Relaxed structures from a DFT study of an adlayer of CH3C on W(110)

They can include metastable forms and reference structures, such as a clean host or a free molecule. Learned potentials proposed many of the starting structures, and made any amorphous part.

A slab (C16H24W64), relaxed in rev-vdW-DF2 with the first 32 atoms held:
104
Lattice="10.9878 0 0 -3.6626 10.3594 0 0 0 25" pbc="T T F"
W 0 0 6
W 2.747 0 6
W 5.494 0 6
W 8.241 0 6
W -0.916 2.59 6
W 1.831 2.59 6
W 4.578 2.59 6
W 7.325 2.59 6
W -1.831 5.18 6
W 0.916 5.18 6
W 3.663 5.18 6
W 6.41 5.18 6
W -2.747 7.769 6
W 0 7.769 6
W 2.747 7.769 6
W 5.494 7.769 6
W 0.916 1.295 8.243
W 3.663 1.295 8.243
W 6.41 1.295 8.243
W 9.156 1.295 8.243
W 0 3.885 8.243
W 2.747 3.885 8.243
W 5.494 3.885 8.243
W 8.241 3.885 8.243
W -0.916 6.475 8.243
W 1.831 6.475 8.243
W 4.578 6.475 8.243
W 7.325 6.475 8.243
W -1.831 9.064 8.243
W 0.916 9.064 8.243
W 3.663 9.064 8.243
W 6.41 9.064 8.243
W 8.237 0.002 10.439
W -0.912 2.588 10.439
W 0.912 5.183 10.439
W 2.75 7.767 10.439
W 2.74 0.005 10.468
W 5.493 0 10.516
W 1.832 2.591 10.515
W 4.585 2.585 10.472
W 7.325 2.591 10.516
W 3.661 5.178 10.515
W 6.402 5.184 10.468
W 9.155 5.18 10.516
W -2.74 7.764 10.472
W -0.001 7.771 10.516
W 5.494 7.771 10.515
W 7.324 10.358 10.516
W 0.905 1.303 12.712
W 3.659 1.291 12.736
W 6.407 1.296 12.712
W 9.154 1.291 12.7
W 0.002 3.889 12.7
W 2.728 3.898 12.696
W 5.496 3.89 12.735
W 8.271 3.863 12.694
W -0.92 6.478 12.713
W 1.827 6.472 12.7
W 4.566 6.482 12.713
W 7.32 6.47 12.735
W 0.945 9.044 12.693
W -1.828 9.07 12.735
W 3.665 9.068 12.701
W 6.393 9.077 12.698
C 8.071 0.12 14.061
C 2.377 0.263 14.084
C 4.881 2.377 14.081
C -0.802 2.51 14.056
C 0.742 5.303 14.06
C 6.026 5.449 14.085
C -2.457 7.564 14.08
C 2.865 7.686 14.056
C 7.937 0.215 15.563
C 2.306 0.313 15.593
C 4.949 2.327 15.591
C -0.703 2.441 15.562
C 0.603 5.4 15.562
C 5.963 5.494 15.594
C -2.39 7.516 15.59
C 2.963 7.615 15.562
H 7.996 1.257 15.908
H 10.214 1.406 15.925
H 0.251 2.85 15.923
H -0.362 4.999 15.904
H 0.666 6.441 15.907
H 2.892 6.579 15.924
H 3.916 8.025 15.925
H 3.312 10.169 15.909
H 2.383 1.348 15.963
H 4.878 1.293 15.964
H 5.894 2.75 15.966
H 5.018 5.07 15.968
H 6.034 6.528 15.966
H 8.518 6.483 15.965
H -1.441 7.932 15.966
H -2.308 10.258 15.963
H 4.13 2.898 16.063
H 9.476 3.015 16.051
H 1.395 4.835 16.087
H 6.782 4.922 16.065
H 7.783 8.095 16.06
H 2.153 8.188 16.052
H 5.071 10.013 16.085
H -0.544 10.096 16.07

A slab (C16H24W64), relaxed in rev-vdW-DF2 with the first 32 atoms held:
104
Lattice="10.9878 0 0 -3.6626 10.3594 0 0 0 25" pbc="T T F"
W 0 0 6
W 2.747 0 6
W 5.494 0 6
W 8.241 0 6
W -0.916 2.59 6
W 1.831 2.59 6
W 4.578 2.59 6
W 7.325 2.59 6
W -1.831 5.18 6
W 0.916 5.18 6
W 3.663 5.18 6
W 6.41 5.18 6
W -2.747 7.769 6
W 0 7.769 6
W 2.747 7.769 6
W 5.494 7.769 6
W 0.916 1.295 8.243
W 3.663 1.295 8.243
W 6.41 1.295 8.243
W 9.156 1.295 8.243
W 0 3.885 8.243
W 2.747 3.885 8.243
W 5.494 3.885 8.243
W 8.241 3.885 8.243
W -0.916 6.475 8.243
W 1.831 6.475 8.243
W 4.578 6.475 8.243
W 7.325 6.475 8.243
W -1.831 9.064 8.243
W 0.916 9.064 8.243
W 3.663 9.064 8.243
W 6.41 9.064 8.243
W 0 0 10.508
W 5.494 0 10.508
W 8.234 0.005 10.462
W -0.909 2.585 10.462
W 1.831 2.59 10.508
W 4.572 2.595 10.462
W 7.325 2.59 10.508
W -1.831 5.18 10.508
W 0.909 5.184 10.462
W 3.663 5.18 10.508
W 6.416 5.175 10.462
W 0 7.769 10.508
W 2.754 7.765 10.462
W 5.494 7.769 10.508
W 8.234 7.774 10.462
W -0.909 10.355 10.462
W 0.901 1.306 12.695
W 3.663 1.295 12.719
W 6.425 1.284 12.695
W 9.156 1.295 12.72
W 0 3.885 12.72
W 2.762 3.874 12.694
W 5.494 3.885 12.719
W 8.226 3.896 12.694
W -0.901 6.464 12.694
W 1.831 6.475 12.72
W 4.563 6.485 12.694
W 7.325 6.475 12.719
W -1.831 9.065 12.719
W 0.9 9.075 12.694
W 3.663 9.065 12.72
W 6.425 9.054 12.694
C 7.89 0.248 14.068
C -0.565 2.342 14.068
C 4.229 2.836 14.067
C 6.759 4.933 14.067
C 0.565 5.428 14.068
C 3.097 7.522 14.067
C 7.892 8.017 14.067
C -0.566 10.112 14.067
C 7.751 0.346 15.57
C -0.425 2.244 15.57
C 4.088 2.936 15.569
C 6.9 4.833 15.569
C 0.425 5.526 15.57
C 3.238 7.423 15.57
C 7.752 8.116 15.569
C -0.424 10.011 15.569
H 4.2 0.069 15.913
H 10.493 1.198 15.915
H 7.821 1.392 15.915
H 3.128 2.516 15.914
H 0.543 2.648 15.913
H 6.842 3.785 15.912
H 4.141 3.984 15.911
H -0.542 5.12 15.913
H 7.863 5.247 15.913
H 3.171 6.377 15.914
H 0.494 6.572 15.915
H 6.788 7.703 15.914
H 4.205 7.83 15.913
H -0.48 8.964 15.911
H -3.175 9.164 15.912
H 3.122 10.3 15.914
H 2.443 0.204 16.099
H 4.887 2.387 16.098
H 9.775 2.809 16.098
H 1.214 4.962 16.098
H 6.106 5.387 16.098
H -2.442 7.56 16.098
H 2.448 7.986 16.098
H 4.878 10.141 16.098

A slab (C20H30W64), relaxed in rev-vdW-DF2 with the first 32 atoms held:
114
Lattice="10.9878 0 0 -3.6626 10.3594 0 0 0 25" pbc="T T F"
W 0 0 6
W 2.747 0 6
W 5.494 0 6
W 8.241 0 6
W -0.916 2.59 6
W 1.831 2.59 6
W 4.578 2.59 6
W 7.325 2.59 6
W -1.831 5.18 6
W 0.916 5.18 6
W 3.663 5.18 6
W 6.41 5.18 6
W -2.747 7.769 6
W 0 7.769 6
W 2.747 7.769 6
W 5.494 7.769 6
W 0.916 1.295 8.243
W 3.663 1.295 8.243
W 6.41 1.295 8.243
W 9.156 1.295 8.243
W 0 3.885 8.243
W 2.747 3.885 8.243
W 5.494 3.885 8.243
W 8.241 3.885 8.243
W -0.916 6.475 8.243
W 1.831 6.475 8.243
W 4.578 6.475 8.243
W 7.325 6.475 8.243
W -1.831 9.064 8.243
W 0.916 9.064 8.243
W 3.663 9.064 8.243
W 6.41 9.064 8.243
W 8.222 0.013 10.447
W 4.597 2.576 10.447
W 0 0.003 10.489
W 5.503 0.014 10.481
W -0.911 2.597 10.477
W 1.832 2.586 10.489
W 7.315 2.576 10.481
W 0.896 5.194 10.517
W 3.666 5.181 10.489
W 6.415 5.186 10.478
W 9.141 5.158 10.482
W -2.727 7.755 10.517
W 0.015 7.791 10.482
W 2.741 7.763 10.478
W 5.491 7.769 10.489
W -0.92 10.352 10.477
W 2.807 3.843 12.612
W 6.35 9.106 12.612
W 0.916 1.295 12.744
W 3.672 1.265 12.724
W 6.409 1.295 12.694
W 9.147 1.324 12.724
W 5.526 3.887 12.725
W 8.229 3.866 12.718
W -0.915 6.475 12.727
W 4.578 6.475 12.743
W 0.928 9.083 12.719
W 3.631 9.063 12.725
W 0.012 3.895 12.777
W 1.825 6.46 12.778
W 7.332 6.489 12.777
W -1.843 9.053 12.777
C 1.564 4.721 14.025
C -1.828 5.187 14.038
C -0.004 7.761 14.038
C 7.593 8.228 14.025
C 7.928 0.221 14.064
C 2.299 0.467 14.126
C -0.467 2.121 14.127
C 4.888 2.371 14.063
C 5.814 5.448 14.127
C 3.34 7.503 14.127
C 1.902 4.478 15.474
C 9.1 5.1 15.543
C 0.056 7.85 15.543
C 7.253 8.472 15.473
C 7.822 0.296 15.568
C 2.398 0.421 15.627
C -0.568 2.168 15.627
C 4.994 2.296 15.567
C 5.888 5.373 15.627
C 3.267 7.577 15.627
H 1.887 3.402 15.703
H 2.92 4.832 15.701
H 6.235 8.119 15.699
H 7.268 9.548 15.702
H 4.97 1.255 15.919
H 7.846 1.337 15.919
H 5.94 2.724 15.927
H 8.511 4.244 15.909
H 0.645 8.706 15.908
H 3.214 10.228 15.928
H 3.404 0.172 15.985
H -0.321 1.179 16.046
H 2.151 1.411 16.046
H 9.414 2.417 15.984
H 6.504 4.541 15.989
H -0.878 5.003 15.967
H 4.878 5.22 16.042
H 8.646 6.008 15.967
H 0.509 6.942 15.967
H 4.277 7.732 16.041
H -0.953 7.948 15.967
H 2.651 8.409 15.989
H 4.176 2.833 16.075
H 0.117 2.891 16.088
H 6.288 6.284 16.091
H 2.868 6.667 16.091
H -1.949 10.058 16.088
H 4.978 10.118 16.075
H 1.22 4.973 16.191
H 7.934 7.977 16.191

A slab (C20H30W64), relaxed in rev-vdW-DF2 with the first 32 atoms held:
114
Lattice="10.9878 0 0 -3.6626 10.3594 0 0 0 25" pbc="T T F"
W 0 0 6
W 2.747 0 6
W 5.494 0 6
W 8.241 0 6
W -0.916 2.59 6
W 1.831 2.59 6
W 4.578 2.59 6
W 7.325 2.59 6
W -1.831 5.18 6
W 0.916 5.18 6
W 3.663 5.18 6
W 6.41 5.18 6
W -2.747 7.769 6
W 0 7.769 6
W 2.747 7.769 6
W 5.494 7.769 6
W 0.916 1.295 8.243
W 3.663 1.295 8.243
W 6.41 1.295 8.243
W 9.156 1.295 8.243
W 0 3.885 8.243
W 2.747 3.885 8.243
W 5.494 3.885 8.243
W 8.241 3.885 8.243
W -0.916 6.475 8.243
W 1.831 6.475 8.243
W 4.578 6.475 8.243
W 7.325 6.475 8.243
W -1.831 9.064 8.243
W 0.916 9.064 8.243
W 3.663 9.064 8.243
W 6.41 9.064 8.243
W 5.489 0.003 10.44
W 2.76 0 10.501
W 1.839 2.599 10.489
W 4.593 2.576 10.51
W 7.35 2.598 10.495
W 10.059 2.598 10.475
W 6.418 5.147 10.468
W 0.92 5.203 10.482
W 3.67 5.186 10.472
W 9.156 5.174 10.482
W -2.736 7.754 10.468
W -0.029 7.761 10.477
W 2.713 7.795 10.47
W 5.497 7.754 10.481
W 4.57 10.346 10.508
W -3.659 10.352 10.508
W 4.503 6.498 12.588
W 0.878 1.336 12.673
W 0.03 3.921 12.715
W 2.779 3.938 12.733
W 8.32 3.878 12.742
W 7.294 6.416 12.706
W -0.971 6.48 12.74
W 1.792 6.486 12.694
W 6.46 8.997 12.708
W 0.955 9.071 12.704
W 3.692 9.093 12.704
W 3.659 1.299 12.776
W 6.434 1.298 12.758
W 9.165 1.263 12.784
W 5.509 3.875 12.764
W -1.795 9.092 12.776
C 5.864 5.596 13.997
C 0.143 7.733 14.024
C 2.031 0.43 14.088
C -0.691 2.51 14.07
C 7.183 2.658 14.056
C 3.956 3.015 14.116
C 1.421 4.839 14.082
C 8.038 7.818 14.058
C 5.25 9.885 14.082
C 1.944 10.273 14.075
C 5.369 5.954 15.379
C 7.391 3.104 15.476
H 4.335 5.608 15.541
H 5.377 7.042 15.536
C 0.118 7.601 15.521
C 1.946 0.39 15.585
C -0.597 2.546 15.574
C 4.138 2.837 15.592
H 8.044 3.999 15.552
C 1.487 4.908 15.585
C 7.996 7.692 15.562
C 5.14 9.893 15.582
C 2.004 10.168 15.579
H 4.825 2.022 15.843
H 0.451 2.473 15.882
H 6.437 3.39 15.932
H 2.171 5.704 15.926
H 8.078 6.639 15.882
H -0.496 6.761 15.878
H 1.137 7.452 15.904
H 2.446 9.207 15.886
H -2.661 10.276 15.894
H 8.237 0.387 15.98
H 6.262 0.607 16.043
H 1.943 1.395 16.025
H -0.972 3.493 15.988
H 1.886 3.968 15.986
H 7.04 8.068 15.952
H -0.265 8.509 16
H 4.648 8.982 15.965
H 6.146 9.934 16.033
H 1.002 10.208 16.027
H 9.854 1.727 16.07
H 7.843 2.322 16.105
H 3.188 2.607 16.089
H 4.512 3.75 16.077
H 0.517 5.073 16.071
H -2.206 8.253 16.074
H -0.897 10.205 16.079
H 5.991 5.518 16.184

A slab (C20H30W64), relaxed in rev-vdW-DF2 with the first 32 atoms held:
114
Lattice="10.9878 0 0 -3.6626 10.3594 0 0 0 25" pbc="T T F"
W 0 0 6
W 2.747 0 6
W 5.494 0 6
W 8.241 0 6
W -0.916 2.59 6
W 1.831 2.59 6
W 4.578 2.59 6
W 7.325 2.59 6
W -1.831 5.18 6
W 0.916 5.18 6
W 3.663 5.18 6
W 6.41 5.18 6
W -2.747 7.769 6
W 0 7.769 6
W 2.747 7.769 6
W 5.494 7.769 6
W 0.916 1.295 8.243
W 3.663 1.295 8.243
W 6.41 1.295 8.243
W 9.156 1.295 8.243
W 0 3.885 8.243
W 2.747 3.885 8.243
W 5.494 3.885 8.243
W 8.241 3.885 8.243
W -0.916 6.475 8.243
W 1.831 6.475 8.243
W 4.578 6.475 8.243
W 7.325 6.475 8.243
W -1.831 9.064 8.243
W 0.916 9.064 8.243
W 3.663 9.064 8.243
W 6.41 9.064 8.243
W -1.828 5.177 10.44
W 8.222 0.005 10.467
W 10.978 0.002 10.508
W 1.836 2.601 10.489
W 4.597 2.602 10.483
W 7.326 2.561 10.477
W 10.066 2.603 10.5
W 0.896 5.19 10.509
W 3.665 5.19 10.471
W 6.443 5.158 10.471
W -0.002 7.796 10.495
W 2.713 7.767 10.467
W 5.477 7.768 10.481
W 8.23 7.758 10.508
W -0.904 10.352 10.476
W 1.826 10.358 10.482
W 4.621 6.414 12.589
W 6.433 1.247 12.74
W 0.962 1.276 12.673
W 3.683 1.336 12.716
W 2.781 3.935 12.733
W 5.513 3.853 12.695
W 8.231 3.925 12.704
W 7.339 6.514 12.704
W 3.616 9.017 12.705
W 0.882 9.139 12.741
W 6.325 9.091 12.707
W 9.169 1.341 12.774
W 0.002 3.885 12.776
W -0.923 6.5 12.757
W 1.814 6.488 12.764
W -1.867 9.064 12.785
C 7.227 2.724 14.025
C 3.316 7.399 13.998
C 2.583 0.196 14.071
C -0.278 2.06 14.089
C 4.078 2.96 14.083
C 1.516 4.739 14.115
C 9.035 5.258 14.075
C 0.101 7.667 14.055
C 7.567 8.25 14.082
C 4.675 10.197 14.056
C 3.81 7.064 15.386
C 7.11 2.668 15.521
H 3.847 5.974 15.55
C 0.45 8.018 15.474
H 1.074 8.933 15.547
C 2.576 0.294 15.575
C -0.297 1.972 15.586
C 4.112 3.039 15.586
C 1.29 4.859 15.591
C 8.919 5.287 15.578
H 4.826 7.451 15.551
C 7.598 8.146 15.581
C 4.568 10.122 15.56
H 0.298 5.249 15.841
H 10.564 0.923 15.896
H 2.152 1.256 15.882
H 6.526 1.809 15.885
H 6.623 3.58 15.895
H 4.624 3.952 15.935
H 7.865 5.379 15.887
H 1.041 7.217 15.932
H 3.548 9.845 15.879
H 3.59 0.259 15.997
H 0.645 2.313 16.034
H 8.092 2.621 16.006
H 3.09 3.09 15.982
H 9.298 4.361 16.032
H -1.52 6.121 16.037
H 6.904 7.374 15.956
H -2.4 7.904 15.99
H 7.289 9.106 16.032
H 5.245 9.354 15.959
H 8.489 0.697 16.067
H 4.596 2.181 16.071
H 9.895 2.557 16.071
H 1.377 3.887 16.092
H 2.035 5.508 16.073
H -0.437 8.183 16.101
H -1.681 9.872 16.065
H 3.178 7.496 16.185

A slab (C20H30W64), relaxed in rev-vdW-DF2 with the first 32 atoms held:
114
Lattice="10.9878 0 0 -3.6626 10.3594 0 0 0 25" pbc="T T F"
W 0 0 6
W 2.747 0 6
W 5.494 0 6
W 8.241 0 6
W -0.916 2.59 6
W 1.831 2.59 6
W 4.578 2.59 6
W 7.325 2.59 6
W -1.831 5.18 6
W 0.916 5.18 6
W 3.663 5.18 6
W 6.41 5.18 6
W -2.747 7.769 6
W 0 7.769 6
W 2.747 7.769 6
W 5.494 7.769 6
W 0.916 1.295 8.243
W 3.663 1.295 8.243
W 6.41 1.295 8.243
W 9.156 1.295 8.243
W 0 3.885 8.243
W 2.747 3.885 8.243
W 5.494 3.885 8.243
W 8.241 3.885 8.243
W -0.916 6.475 8.243
W 1.831 6.475 8.243
W 4.578 6.475 8.243
W 7.325 6.475 8.243
W -1.831 9.064 8.243
W 0.916 9.064 8.243
W 3.663 9.064 8.243
W 6.41 9.064 8.243
W 5.481 0.006 10.449
W 9.156 5.176 10.438
W -0.009 7.782 10.432
W 8.243 0.012 10.471
W 1.849 2.594 10.513
W 4.583 2.582 10.501
W 7.312 2.584 10.457
W 10.072 2.586 10.527
W 0.897 5.184 10.469
W 3.676 5.187 10.538
W 6.415 5.185 10.534
W -2.731 7.752 10.48
W 2.745 7.77 10.491
W 5.51 7.763 10.498
W -3.651 10.345 10.453
W -0.91 10.346 10.499
W 6.421 9.057 12.635
W 0.904 1.212 12.701
W 6.435 1.239 12.705
W 9.166 1.327 12.707
W -0.032 3.881 12.723
W 2.757 4.005 12.743
W 7.365 6.431 12.728
W -0.928 6.476 12.675
W 1.715 6.52 12.676
W -1.809 9.032 12.704
W 0.936 9.089 12.728
W 3.653 9.086 12.672
W 3.666 1.334 12.78
W 5.549 3.835 12.806
W 8.257 3.869 12.751
W 4.55 6.491 12.844
C 2.281 0.321 14.05
C 0.038 7.722 14.048
C -0.258 2.227 14.055
C 7.408 2.498 14.071
C 3.976 2.976 14.085
C -1.728 5.129 14.068
C 5.943 5.474 14.078
C 2.973 5.785 14.105
C 5.044 8.384 14.055
C 2.25 10.044 14.092
C 2.253 0.181 15.549
C 6.306 5.571 15.531
C 5.401 8.566 15.513
C -0.333 2.219 15.559
C 7.411 2.292 15.564
C 4.061 2.811 15.579
C -1.574 5.162 15.565
C 2.834 5.742 15.6
C -0.022 7.748 15.552
C 2.407 9.854 15.579
H 7.118 6.293 15.723
H 6.443 8.294 15.747
H 8.093 1.472 15.835
H -0.521 5.006 15.847
H 2.413 8.784 15.83
H 5.285 9.626 15.793
H -0.37 1.188 15.95
H 4.387 1.802 15.874
H 6.421 2.019 15.942
H 1.925 5.192 15.907
H -1.062 7.802 15.905
H -2.104 9.746 15.871
H 1.905 1.115 16.01
H 0.564 2.701 15.988
H 9.795 2.755 15.961
H 3.073 2.974 16.042
H 4.761 3.522 16.042
H 6.612 4.614 15.968
H -1.873 6.129 15.986
H 0.422 6.843 15.986
H 2.741 6.766 16.001
H 0.495 8.602 15.991
H -0.429 10.316 15.986
H 3.347 10.267 15.953
H 7.741 3.163 16.143
H 8.823 4.407 16.091
H 3.68 5.271 16.116
H 5.447 5.942 16.108
H 4.747 7.982 16.182
H 1.603 10.327 16.17

A slab (C22H33W64), relaxed in rev-vdW-DF2 with the first 32 atoms held:
119
Lattice="10.9878 0 0 -3.6626 10.3594 0 0 0 25" pbc="T T F"
W 0 0 6
W 2.747 0 6
W 5.494 0 6
W 8.241 0 6
W -0.916 2.59 6
W 1.831 2.59 6
W 4.578 2.59 6
W 7.325 2.59 6
W -1.831 5.18 6
W 0.916 5.18 6
W 3.663 5.18 6
W 6.41 5.18 6
W -2.747 7.769 6
W 0 7.769 6
W 2.747 7.769 6
W 5.494 7.769 6
W 0.916 1.295 8.243
W 3.663 1.295 8.243
W 6.41 1.295 8.243
W 9.156 1.295 8.243
W 0 3.885 8.243
W 2.747 3.885 8.243
W 5.494 3.885 8.243
W 8.241 3.885 8.243
W -0.916 6.475 8.243
W 1.831 6.475 8.243
W 4.578 6.475 8.243
W 7.325 6.475 8.243
W -1.831 9.064 8.243
W 0.916 9.064 8.243
W 3.663 9.064 8.243
W 6.41 9.064 8.243
W 5.486 0.003 10.447
W -0.004 7.773 10.447
W 1.844 2.592 10.479
W 4.595 2.582 10.502
W 7.33 2.585 10.461
W 10.065 2.596 10.505
W -1.825 5.18 10.46
W 0.917 5.188 10.507
W 3.674 5.184 10.478
W 6.439 5.159 10.5
W -2.737 7.758 10.502
W 2.712 7.793 10.459
W 5.49 7.76 10.476
W -0.901 10.348 10.501
W 7.325 10.347 10.48
W 4.568 10.358 10.508
W 4.499 6.535 12.578
W 0.931 1.284 12.678
W 6.426 1.299 12.745
W 2.789 3.893 12.736
W 8.273 3.871 12.716
W -0.911 6.458 12.74
W 1.79 6.465 12.7
W 0.931 9.045 12.696
W 6.4 9.03 12.739
W 3.638 9.1 12.693
W 3.696 1.286 12.769
W 9.159 1.294 12.777
W 0.003 3.872 12.768
W 5.538 3.892 12.768
W 7.332 6.448 12.77
W -1.817 9.039 12.761
C 5.76 5.641 13.979
C 2.149 0.414 14.073
C -0.307 2.167 14.085
C 7.299 2.634 14.087
C 3.989 3.01 14.114
C 1.563 4.816 14.08
C 9.056 5.239 14.088
C 0.153 7.675 14.069
C 7.639 8.207 14.113
C 5.107 9.873 14.081
C 1.895 10.292 14.066
C 5.23 6.024 15.348
H 4.189 5.688 15.487
H 5.258 7.114 15.499
C 2.2 0.327 15.566
C -0.343 2.202 15.582
C 7.28 2.75 15.586
C 4.197 2.92 15.594
C 1.416 4.806 15.572
C 8.879 5.306 15.578
C 0.38 7.605 15.554
C 7.832 8.14 15.596
C 4.937 9.886 15.571
C 1.919 10.159 15.563
H 7.816 5.401 15.83
H 1.452 7.483 15.769
H 4.607 1.957 15.914
H 6.957 3.75 15.896
H 0.393 4.986 15.92
H -2.111 8.003 15.892
H 4.325 9.039 15.922
H 2.297 9.175 15.866
H -0.952 9.793 15.938
H 1.186 0.284 15.979
H 8.141 0.444 15.957
H 2.691 1.194 16.02
H 10.139 1.327 16.009
H 0.675 2.213 15.987
H 8.273 2.587 16.017
H -0.833 3.091 15.991
H 4.875 3.696 15.966
H 1.705 3.827 15.97
H -1.614 6.157 16.046
H -0.123 6.769 16.041
H 0.919 10.262 15.996
H 6.22 0.528 16.067
H 6.597 2.055 16.078
H 3.251 3.061 16.136
H 9.231 4.408 16.096
H 2.069 5.552 16.055
H 7.25 7.332 16.057
H 0.069 8.51 16.084
H 7.499 9.071 16.072
H 5.912 9.783 16.068
H 5.81 5.58 16.184

A slab (C22H33W64), relaxed in rev-vdW-DF2 with the first 32 atoms held:
119
Lattice="10.9878 0 0 -3.6626 10.3594 0 0 0 25" pbc="T T F"
W 0 0 6
W 2.747 0 6
W 5.494 0 6
W 8.241 0 6
W -0.916 2.59 6
W 1.831 2.59 6
W 4.578 2.59 6
W 7.325 2.59 6
W -1.831 5.18 6
W 0.916 5.18 6
W 3.663 5.18 6
W 6.41 5.18 6
W -2.747 7.769 6
W 0 7.769 6
W 2.747 7.769 6
W 5.494 7.769 6
W 0.916 1.295 8.243
W 3.663 1.295 8.243
W 6.41 1.295 8.243
W 9.156 1.295 8.243
W 0 3.885 8.243
W 2.747 3.885 8.243
W 5.494 3.885 8.243
W 8.241 3.885 8.243
W -0.916 6.475 8.243
W 1.831 6.475 8.243
W 4.578 6.475 8.243
W 7.325 6.475 8.243
W -1.831 9.064 8.243
W 0.916 9.064 8.243
W 3.663 9.064 8.243
W 6.41 9.064 8.243
W 5.495 0 10.445
W -0.001 0.001 10.493
W 2.76 0.004 10.499
W 1.823 2.598 10.477
W 4.59 2.576 10.507
W 7.343 2.604 10.49
W 10.053 2.601 10.463
W -1.831 5.181 10.477
W 0.913 5.205 10.47
W 3.66 5.177 10.47
W 6.416 5.154 10.469
W -2.727 7.76 10.464
W -0.018 7.758 10.49
W 2.734 7.785 10.506
W 5.503 7.763 10.472
W 4.565 10.356 10.496
W 0.857 1.337 12.668
W 6.396 1.274 12.736
W 0.001 3.92 12.688
W 2.735 3.915 12.697
W 8.284 3.872 12.739
W 4.595 6.441 12.668
W 7.326 6.436 12.694
W -0.959 6.479 12.738
W 6.465 9.019 12.668
W 0.921 9.079 12.743
W 9.122 1.249 12.763
W 3.635 1.307 12.757
W 5.495 3.859 12.767
W 1.827 6.498 12.761
W 3.682 9.048 12.769
W -1.806 9.106 12.768
C -0.722 2.511 14.042
C 7.21 2.603 14.047
C 2.018 0.453 14.085
C 3.935 3.057 14.104
C 1.337 4.83 14.076
C 5.977 5.552 14.072
C 3.402 7.298 14.086
C 0.093 7.767 14.053
C 8.02 7.862 14.051
C 5.319 9.913 14.088
C 1.912 10.302 14.099
C -0.704 2.511 15.547
C 7.35 2.837 15.52
C -0.086 7.517 15.518
C 1.986 0.468 15.585
C 3.998 2.843 15.584
C 1.255 4.756 15.572
C 5.959 5.639 15.57
C 3.339 7.271 15.578
C 7.979 7.861 15.555
C 5.372 9.948 15.584
C 1.967 10.273 15.605
H -0.828 6.731 15.736
H 8.041 3.659 15.767
H 1.031 0.059 15.943
H 4.193 1.805 15.866
H 0.274 2.19 15.92
H 1.414 3.727 15.908
H 3.488 6.249 15.946
H 5.827 6.678 15.884
H 6.995 8.182 15.909
H 2.738 9.574 15.944
H 6.34 10.349 15.915
H 5.881 0.887 16.043
H 2.06 1.486 15.983
H 9.553 1.837 15.989
H 6.384 3.1 15.958
H -0.9 3.506 15.965
H 0.275 5.052 15.966
H 5.121 5.085 16.01
H 6.879 5.279 16.046
H 8.159 6.863 15.976
H 0.847 7.181 15.975
H 2.402 7.647 15.999
H 4.131 7.866 16.042
H -2.285 8.537 16.01
H 5.306 8.946 16.024
H 8.243 0.186 16.059
H 7.7 1.945 16.053
H 3.054 3.135 16.062
H 4.765 3.448 16.077
H 2.004 5.37 16.081
H -0.4 8.418 16.059
H 1.024 9.935 16.058
H -0.872 10.25 16.067

A slab (C22H33W64), relaxed in rev-vdW-DF2 with the first 32 atoms held:
119
Lattice="10.9878 0 0 -3.6626 10.3594 0 0 0 25" pbc="T T F"
W 0 0 6
W 2.747 0 6
W 5.494 0 6
W 8.241 0 6
W -0.916 2.59 6
W 1.831 2.59 6
W 4.578 2.59 6
W 7.325 2.59 6
W -1.831 5.18 6
W 0.916 5.18 6
W 3.663 5.18 6
W 6.41 5.18 6
W -2.747 7.769 6
W 0 7.769 6
W 2.747 7.769 6
W 5.494 7.769 6
W 0.916 1.295 8.243
W 3.663 1.295 8.243
W 6.41 1.295 8.243
W 9.156 1.295 8.243
W 0 3.885 8.243
W 2.747 3.885 8.243
W 5.494 3.885 8.243
W 8.241 3.885 8.243
W -0.916 6.475 8.243
W 1.831 6.475 8.243
W 4.578 6.475 8.243
W 7.325 6.475 8.243
W -1.831 9.064 8.243
W 0.916 9.064 8.243
W 3.663 9.064 8.243
W 6.41 9.064 8.243
W -1.832 5.179 10.448
W 5.493 0 10.476
W 8.225 0.013 10.464
W -0.917 2.603 10.497
W 1.839 2.586 10.474
W 4.603 2.597 10.47
W 7.318 2.567 10.487
W 0.895 5.189 10.507
W 3.661 5.181 10.466
W 6.428 5.171 10.509
W 0.005 7.792 10.49
W 2.722 7.766 10.469
W 5.487 7.774 10.475
W 8.242 7.755 10.497
W -0.898 10.346 10.463
W -3.661 10.358 10.494
W 0.981 1.258 12.66
W 3.703 1.321 12.693
W 6.432 1.255 12.734
W 2.775 3.891 12.685
W 8.248 3.891 12.74
W -0.93 6.461 12.745
W 4.545 6.478 12.68
W 3.629 9.049 12.691
W 0.893 9.109 12.733
W 6.355 9.1 12.674
W 9.187 1.332 12.759
W 0.012 3.864 12.771
W 5.514 3.889 12.761
W 1.807 6.474 12.761
W 7.307 6.488 12.771
W -1.86 9.025 12.767
C 2.619 0.159 14.042
C 0.058 7.673 14.046
C 4.738 10.184 14.046
C -0.245 2.043 14.082
C 7.266 2.686 14.05
C 4.055 2.898 14.082
C 1.556 4.728 14.093
C -1.827 5.168 14.099
C 5.759 5.641 14.094
C 3.251 7.472 14.075
C 7.582 8.309 14.092
C 2.645 0.221 15.545
C 7.087 2.428 15.515
C 0.251 7.936 15.509
C 4.729 10.149 15.55
C -0.245 1.891 15.573
C 4.004 2.876 15.583
C 1.432 4.763 15.581
C -1.818 5.143 15.607
C 5.796 5.599 15.588
C 3.292 7.539 15.574
C 7.607 8.333 15.589
H 6.623 1.452 15.73
H 0.765 8.889 15.711
H 10.686 0.827 15.836
H 3.66 0.372 15.933
H 2.043 1.061 15.903
H 2.971 2.749 15.923
H 4.324 7.659 15.921
H 5.36 9.333 15.918
H 8.766 0.701 16.011
H 4.586 2.062 16.03
H 0.682 2.257 16.032
H 6.416 3.165 15.96
H 1.117 3.799 15.987
H 4.36 3.809 16.028
H -1.263 4.274 15.98
H 6.325 4.736 16
H 8.157 5.072 16.018
H 0.7 5.485 15.952
H 4.779 5.58 15.999
H -1.348 6.032 16.048
H 6.288 6.471 16.023
H 2.905 6.631 16.05
H 0.872 7.162 15.964
H -2.646 7.652 16.044
H 6.629 8.071 16.016
H 2.719 8.377 15.987
H -3.175 9.348 15.952
H -1.41 9.688 16.031
H 3.724 9.98 15.955
H 9.918 2.403 16.093
H 8.032 2.484 16.071
H 2.4 4.977 16.054
H -0.699 7.957 16.06
